Relaxed structures: P4/mmm FeNi(100) on P63/mmc CrSb(10-10)

8 cells of FeNi(100) on 3 of CrSb(10-10), with [001] along [1-21-3]; the film is strained by +2.0% and −4.7% in the plane and +1.5% along its normal. The learned potential PET-MAD placed the film on the substrate, for up to three pairs of terminations. DFT then relaxed up to 6 Å on each side of the interface, with the rest of the substrate held and the rest of the film rigid, and the same atoms of each slab alone.

The interface (24 Cr, 40 Fe, 40 Ni and 24 Sb atoms), relaxed in r2SCAN+rVV10:
128
Lattice="4.1609 5.5009 0 -8.3219 5.5009 0 0 0 40.32" pbc="T T F"
Sb 0 1.375 6.823
Sb -4.161 6.876 6.823
Sb 0 6.876 6.823
Cr -2.08 2.751 8.024
Cr 2.08 2.751 8.024
Cr -6.241 5.501 8.024
Cr -2.08 5.501 8.024
Cr 2.08 5.501 8.024
Cr -2.08 8.251 8.024
Sb -4.161 4.126 9.225
Sb 0 4.126 9.225
Sb -4.161 9.627 9.225
Sb -2.08 1.375 10.426
Sb -6.241 6.876 10.426
Sb -2.08 6.876 10.426
Cr 0 0 11.627
Cr -4.161 2.75 11.627
Cr 0 2.751 11.627
Cr -4.161 5.501 11.627
Cr 0 5.501 11.627
Cr -4.161 8.251 11.627
Sb -6.241 4.126 12.829
Sb -2.08 4.126 12.829
Sb 2.08 4.126 12.829
Sb 0 1.375 14.03
Sb -4.161 6.876 14.03
Sb 0 6.876 14.03
Cr -2.073 2.737 15.218
Cr -6.259 5.498 15.232
Cr -2.086 5.521 15.233
Cr 2.1 5.487 15.215
Cr -6.229 8.247 15.234
Cr -2.097 8.266 15.206
Sb -4.162 4.104 16.384
Sb 0.002 4.132 16.389
Sb -4.162 9.61 16.527
Sb 2.121 6.821 17.61
Sb -6.248 6.854 17.625
Sb -2.126 7.011 17.618
Cr -4.131 5.583 18.703
Cr -0.024 5.623 18.733
Cr 0.01 2.642 18.788
Cr 0.001 8.166 18.813
Cr -8.285 5.492 19.019
Cr -4.233 8.207 19.095
Sb -2.069 4.136 19.464
Sb 1.806 4.095 19.991
Sb -5.928 4.335 20.116
Fe 0.9 1.844 21.337
Fe -4.862 6.441 21.329
Fe 1.095 6.278 21.413
Fe -0.965 7.483 21.386
Fe -0.962 3.367 21.635
Fe -3.338 8.612 21.598
Fe -3.124 4.778 21.67
Fe 3.454 4.938 21.678
Ni -5.161 4.053 22.729
Ni 1.16 4.066 22.674
Ni -0.919 5.491 22.743
Ni -3.051 2.673 22.819
Ni -7.079 5.491 22.785
Ni -0.96 1.357 22.868
Ni -2.996 6.787 22.895
Ni -5.214 8.16 22.875
Fe 1.14 6.099 24.048
Fe 1.103 2.018 24.07
Fe -0.939 3.424 24.1
Fe -3.015 4.725 24.119
Fe 3.23 4.753 24.091
Fe -5.07 6.108 24.068
Fe -0.945 7.525 24.065
Fe -3.055 8.891 24.083
Ni -5.113 4.062 25.332
Ni 1.145 4.068 25.325
Ni -7.17 5.455 25.344
Ni -0.928 5.469 25.342
Ni -0.948 1.32 25.362
Ni -3.033 2.664 25.355
Ni -3.017 6.819 25.375
Ni -5.122 8.18 25.37
Fe 1.126 2.008 26.627
Fe -0.948 3.389 26.606
Fe -3.017 4.745 26.619
Fe 3.221 4.754 26.621
Fe -5.098 6.125 26.629
Fe 1.142 6.122 26.623
Fe -0.944 7.51 26.635
Fe -3.028 8.885 26.618
Ni -0.943 1.316 27.881
Ni -3.023 2.692 27.881
Ni -5.104 4.067 27.881
Ni 1.138 4.067 27.881
Ni -7.184 5.442 27.881
Ni -0.943 5.442 27.881
Ni -3.023 6.817 27.881
Ni -5.104 8.193 27.881
Fe 1.138 2.004 29.149
Fe -0.943 3.379 29.149
Fe -3.023 4.755 29.149
Fe 3.218 4.755 29.149
Fe -5.104 6.13 29.149
Fe 1.138 6.13 29.149
Fe -0.943 7.505 29.149
Fe -3.023 8.88 29.149
Ni -0.943 1.316 30.416
Ni -3.023 2.692 30.416
Ni -5.104 4.067 30.416
Ni 1.138 4.067 30.416
Ni -7.184 5.442 30.416
Ni -0.943 5.442 30.416
Ni -3.023 6.817 30.416
Ni -5.104 8.193 30.416
Fe 1.138 2.004 31.684
Fe -0.943 3.379 31.684
Fe -3.023 4.755 31.684
Fe 3.218 4.755 31.684
Fe -5.104 6.13 31.684
Fe 1.138 6.13 31.684
Fe -0.943 7.505 31.684
Fe -3.023 8.88 31.684
Ni -0.943 1.316 32.952
Ni -3.023 2.692 32.952
Ni -5.104 4.067 32.952
Ni 1.138 4.067 32.952
Ni -7.184 5.442 32.952
Ni -0.943 5.442 32.952
Ni -3.023 6.817 32.952
Ni -5.104 8.193 32.952

The strained slab of P4/mmm FeNi(100) alone (40 Fe and 40 Ni atoms), relaxed in r2SCAN+rVV10:
80
Lattice="4.1609 5.5009 0 -8.3219 5.5009 0 0 0 25.6" pbc="T T F"
Fe 1.036 2.097 7.195
Fe -1.045 3.472 7.195
Fe -3.125 4.847 7.195
Fe 3.116 4.847 7.195
Fe -5.206 6.222 7.195
Fe 1.036 6.222 7.195
Fe -1.045 7.598 7.195
Fe -3.125 8.973 7.195
Ni -1.045 1.409 8.32
Ni -3.125 2.784 8.32
Ni -5.206 4.159 8.32
Ni 1.035 4.159 8.32
Ni -7.286 5.535 8.32
Ni -1.045 5.535 8.32
Ni -3.125 6.91 8.32
Ni -5.206 8.285 8.32
Fe 1.036 2.096 9.611
Fe -1.045 3.472 9.611
Fe -3.125 4.847 9.611
Fe 3.116 4.847 9.611
Fe -5.206 6.222 9.611
Fe 1.036 6.222 9.611
Fe -1.045 7.597 9.611
Fe -3.125 8.973 9.611
Ni -1.045 1.409 10.886
Ni -3.125 2.784 10.886
Ni -5.206 4.159 10.886
Ni 1.036 4.159 10.886
Ni -7.286 5.534 10.886
Ni -1.045 5.534 10.886
Ni -3.125 6.91 10.886
Ni -5.205 8.285 10.886
Fe 1.036 2.096 12.151
Fe -1.044 3.472 12.151
Fe -3.125 4.847 12.151
Fe 3.117 4.847 12.151
Fe -5.205 6.222 12.151
Fe 1.036 6.222 12.151
Fe -1.044 7.597 12.151
Fe -3.125 8.972 12.151
Ni -1.044 1.408 13.434
Ni -3.124 2.784 13.434
Ni -5.205 4.159 13.434
Ni 1.036 4.159 13.434
Ni -7.285 5.534 13.434
Ni -1.044 5.534 13.434
Ni -3.124 6.909 13.434
Ni -5.205 8.284 13.434
Fe 1.036 2.096 14.701
Fe -1.044 3.471 14.701
Fe -3.124 4.846 14.701
Fe 3.117 4.846 14.701
Fe -5.205 6.222 14.701
Fe 1.036 6.222 14.701
Fe -1.044 7.597 14.701
Fe -3.124 8.972 14.701
Ni -1.044 1.408 15.969
Ni -3.124 2.784 15.969
Ni -5.205 4.159 15.969
Ni 1.036 4.159 15.969
Ni -7.285 5.534 15.969
Ni -1.044 5.534 15.969
Ni -3.124 6.909 15.969
Ni -5.205 8.284 15.969
Fe 1.036 2.096 17.237
Fe -1.044 3.471 17.237
Fe -3.124 4.846 17.237
Fe 3.117 4.846 17.237
Fe -5.205 6.222 17.237
Fe 1.036 6.222 17.237
Fe -1.044 7.597 17.237
Fe -3.124 8.972 17.237
Ni -1.044 1.408 18.505
Ni -3.124 2.784 18.505
Ni -5.205 4.159 18.505
Ni 1.036 4.159 18.505
Ni -7.285 5.534 18.505
Ni -1.044 5.534 18.505
Ni -3.124 6.909 18.505
Ni -5.205 8.284 18.505

The interface (24 Cr, 40 Fe, 40 Ni and 24 Sb atoms), relaxed in r2SCAN+rVV10:
128
Lattice="4.1609 5.5009 0 -8.3219 5.5009 0 0 0 40.32" pbc="T T F"
Sb 0 1.375 6.895
Sb -4.161 6.876 6.895
Sb 0 6.876 6.895
Cr -2.08 2.751 8.096
Cr 2.08 2.751 8.096
Cr -6.241 5.501 8.096
Cr -2.08 5.501 8.096
Cr 2.08 5.501 8.096
Cr -2.08 8.251 8.096
Sb -4.161 4.126 9.297
Sb 0 4.126 9.297
Sb -4.161 9.627 9.297
Sb -2.08 1.375 10.498
Sb -6.241 6.876 10.498
Sb -2.08 6.876 10.498
Cr 0 0 11.7
Cr -4.161 2.75 11.7
Cr 0 2.751 11.7
Cr -4.161 5.501 11.7
Cr 0 5.501 11.7
Cr -4.161 8.251 11.7
Sb -6.241 4.126 12.901
Sb -2.08 4.126 12.901
Sb 2.08 4.126 12.901
Sb 0 1.375 14.102
Sb -4.161 6.876 14.102
Sb 0 6.876 14.102
Cr -2.095 2.768 15.282
Cr -6.223 5.485 15.284
Cr -2.095 5.499 15.308
Cr 2.073 5.519 15.294
Cr -6.237 8.236 15.293
Cr -2.068 8.253 15.302
Sb 0.005 4.112 16.466
Sb -4.165 9.645 16.455
Sb -4.161 4.116 16.607
Sb -2.112 1.485 17.685
Sb -6.215 6.79 17.684
Sb -2.074 6.88 17.699
Cr -0.02 0.111 18.846
Cr 0.023 5.625 18.817
Cr -4.171 8.137 18.797
Cr 0.014 2.651 18.868
Cr -4.131 5.55 19.134
Cr -0.045 8.225 19.168
Sb 2.086 4.138 19.485
Sb -1.829 4.258 20.014
Sb -2.377 9.497 20.041
Ni -1.06 1.983 21.33
Ni -7.278 6.178 21.336
Ni -0.911 6.282 21.332
Ni -3.3 7.396 21.33
Ni 1.013 4.838 21.513
Ni -5.205 8.825 21.525
Ni -3.277 3.243 21.605
Ni -4.976 4.944 21.555
Fe 0.971 2.705 22.608
Fe -2.969 5.467 22.645
Fe 3.171 5.46 22.604
Fe -1.182 8.223 22.628
Fe -1.036 4.074 22.668
Fe -5.219 6.848 22.75
Fe 1.019 6.803 22.749
Fe -3.129 9.598 22.664
Ni -1.065 2.003 23.942
Ni -7.277 6.168 23.946
Ni -3.146 3.398 24.018
Ni -5.194 4.772 24.001
Ni 1.039 4.761 24.001
Ni -1.027 6.167 23.964
Ni -3.147 7.507 23.957
Ni -5.217 8.909 23.99
Fe 1.019 2.705 25.248
Fe -1.051 4.082 25.243
Fe 3.124 5.465 25.247
Fe -3.128 9.589 25.239
Fe -3.123 5.464 25.262
Fe -5.214 6.838 25.293
Fe 1.038 6.836 25.298
Fe -1.058 8.211 25.259
Ni -1.047 2.023 26.52
Ni -3.129 3.404 26.537
Ni -5.213 4.768 26.532
Ni 1.032 4.766 26.53
Ni -7.292 6.148 26.519
Ni -1.049 6.147 26.522
Ni -3.129 7.528 26.52
Ni -5.21 8.907 26.526
Fe 1.031 2.711 27.806
Fe -1.049 4.086 27.806
Fe -3.13 5.462 27.806
Fe 3.112 5.462 27.806
Fe -5.21 6.837 27.806
Fe 1.031 6.837 27.806
Fe -1.049 8.212 27.806
Fe -3.13 9.587 27.806
Ni -1.049 2.023 29.074
Ni -3.13 3.399 29.074
Ni -5.21 4.774 29.074
Ni 1.031 4.774 29.074
Ni -7.291 6.149 29.074
Ni -1.049 6.149 29.074
Ni -3.13 7.524 29.074
Ni -5.21 8.9 29.074
Fe 1.031 2.711 30.341
Fe -1.049 4.086 30.341
Fe -3.13 5.462 30.341
Fe 3.112 5.462 30.341
Fe -5.21 6.837 30.341
Fe 1.031 6.837 30.341
Fe -1.049 8.212 30.341
Fe -3.13 9.587 30.341
Ni -1.049 2.023 31.609
Ni -3.13 3.399 31.609
Ni -5.21 4.774 31.609
Ni 1.031 4.774 31.609
Ni -7.291 6.149 31.609
Ni -1.049 6.149 31.609
Ni -3.13 7.524 31.609
Ni -5.21 8.9 31.609
Fe 1.031 2.711 32.877
Fe -1.049 4.086 32.877
Fe -3.13 5.462 32.877
Fe 3.112 5.462 32.877
Fe -5.21 6.837 32.877
Fe 1.031 6.837 32.877
Fe -1.049 8.212 32.877
Fe -3.13 9.587 32.877

The strained slab of P4/mmm FeNi(100) alone (40 Fe and 40 Ni atoms), relaxed in r2SCAN+rVV10:
80
Lattice="4.1609 5.5009 0 -8.3219 5.5009 0 0 0 25.6" pbc="T T F"
Ni -1.037 2.062 7.142
Ni -3.118 3.438 7.142
Ni -5.198 4.813 7.142
Ni 1.043 4.813 7.142
Ni -7.279 6.188 7.142
Ni -1.037 6.188 7.142
Ni -3.118 7.563 7.142
Ni -5.198 8.939 7.142
Fe 1.043 2.75 8.285
Fe -1.037 4.125 8.285
Fe -3.118 5.5 8.285
Fe 3.124 5.501 8.285
Fe -5.198 6.876 8.285
Fe 1.043 6.876 8.285
Fe -1.037 8.251 8.285
Fe -3.118 9.626 8.285
Ni -1.037 2.062 9.61
Ni -3.118 3.438 9.61
Ni -5.198 4.813 9.61
Ni 1.043 4.813 9.61
Ni -7.279 6.188 9.61
Ni -1.037 6.188 9.61
Ni -3.118 7.564 9.61
Ni -5.198 8.939 9.61
Fe 1.043 2.75 10.892
Fe -1.038 4.126 10.892
Fe -3.118 5.501 10.892
Fe 3.123 5.501 10.892
Fe -5.199 6.876 10.892
Fe 1.043 6.876 10.892
Fe -1.038 8.251 10.892
Fe -3.118 9.626 10.892
Ni -1.038 2.063 12.154
Ni -3.119 3.438 12.154
Ni -5.199 4.813 12.154
Ni 1.042 4.813 12.154
Ni -7.28 6.188 12.154
Ni -1.038 6.188 12.154
Ni -3.119 7.564 12.154
Ni -5.199 8.939 12.154
Fe 1.042 2.751 13.434
Fe -1.039 4.126 13.434
Fe -3.119 5.501 13.434
Fe 3.122 5.501 13.434
Fe -5.2 6.876 13.434
Fe 1.042 6.876 13.434
Fe -1.039 8.252 13.434
Fe -3.119 9.627 13.434
Ni -1.039 2.063 14.701
Ni -3.119 3.438 14.701
Ni -5.2 4.813 14.701
Ni 1.042 4.813 14.701
Ni -7.28 6.189 14.701
Ni -1.039 6.189 14.701
Ni -3.119 7.564 14.701
Ni -5.2 8.939 14.701
Fe 1.042 2.751 15.969
Fe -1.039 4.126 15.969
Fe -3.119 5.501 15.969
Fe 3.122 5.501 15.969
Fe -5.2 6.876 15.969
Fe 1.042 6.876 15.969
Fe -1.039 8.252 15.969
Fe -3.119 9.627 15.969
Ni -1.039 2.063 17.237
Ni -3.119 3.438 17.237
Ni -5.2 4.813 17.237
Ni 1.042 4.813 17.237
Ni -7.28 6.189 17.237
Ni -1.039 6.189 17.237
Ni -3.119 7.564 17.237
Ni -5.2 8.939 17.237
Fe 1.042 2.751 18.505
Fe -1.039 4.126 18.505
Fe -3.119 5.501 18.505
Fe 3.122 5.501 18.505
Fe -5.2 6.876 18.505
Fe 1.042 6.876 18.505
Fe -1.039 8.252 18.505
Fe -3.119 9.627 18.505
